Relaxed surfaces of Ni3AlGa2 (P6/mmm)

Miller indices refer to the conventional cell with roughly a = 5.0 Å, c = 4.0 Å. A slab's termination, or an adsorbate's site, needn't be the most stable one. Unless it was free, the lattice is the bulk crystal's, which may come from another functional.

A (0001) slab (2 Al, 4 Ga and 6 Ni atoms), relaxed in RPBE with the first 6 atoms held:
12
Lattice="5.0024 0 0 -2.5012 4.3322 0 0 0 20.0835" pbc="T T F"
Al 0 0 5.662
Ni 2.501 0 5.824
Ni -1.251 2.166 5.824
Ni 1.251 2.166 5.824
Ga 2.501 1.444 7.775
Ga 0 2.888 7.775
Ni 2.501 0 9.815
Ni -1.251 2.166 9.815
Ni 1.251 2.166 9.815
Al 0 0 9.877
Ga 2.501 1.444 11.913
Ga 0 2.888 11.913

A (0001) slab with CO added as an adsorbate (2 Al, 1 C, 4 Ga, 6 Ni and 1 O atoms), relaxed in RPBE with the first 6 atoms held:
14
Lattice="5.0024 0 0 -2.5012 4.3322 0 0 0 20.0835" pbc="T T F"
Ga 2.501 1.444 5.679
Ga 0 2.888 5.679
Al 0 0 7.775
Ni 2.501 0 7.775
Ni -1.251 2.166 7.775
Ni 1.251 2.166 7.775
Ga 2.501 1.444 9.794
Ga 0 2.888 9.799
Al 0 0.001 11.859
Ni -1.246 2.169 11.853
Ni 1.246 2.17 11.852
Ni 0 4.327 11.852
C 2.501 1.445 13.18
O 2.5 1.445 14.368

A (0001) slab with CO added as an adsorbate (2 Al, 1 C, 4 Ga, 6 Ni and 1 O atoms), relaxed in RPBE with the first 6 atoms held:
14
Lattice="5.0024 0 0 -2.5012 4.3322 0 0 0 20.0835" pbc="T T F"
Ga 2.501 1.444 5.679
Ga 0 2.888 5.679
Al 0 0 7.775
Ni 2.501 0 7.775
Ni -1.251 2.166 7.775
Ni 1.251 2.166 7.775
Ga 2.473 1.459 9.81
Ga 0.027 2.872 9.81
Ni 3.751 2.165 11.737
Ni 0 4.331 11.737
Al 2.5 4.33 11.759
Ni 1.249 2.164 11.927
C 1.247 2.161 13.694
O 1.246 2.158 14.855
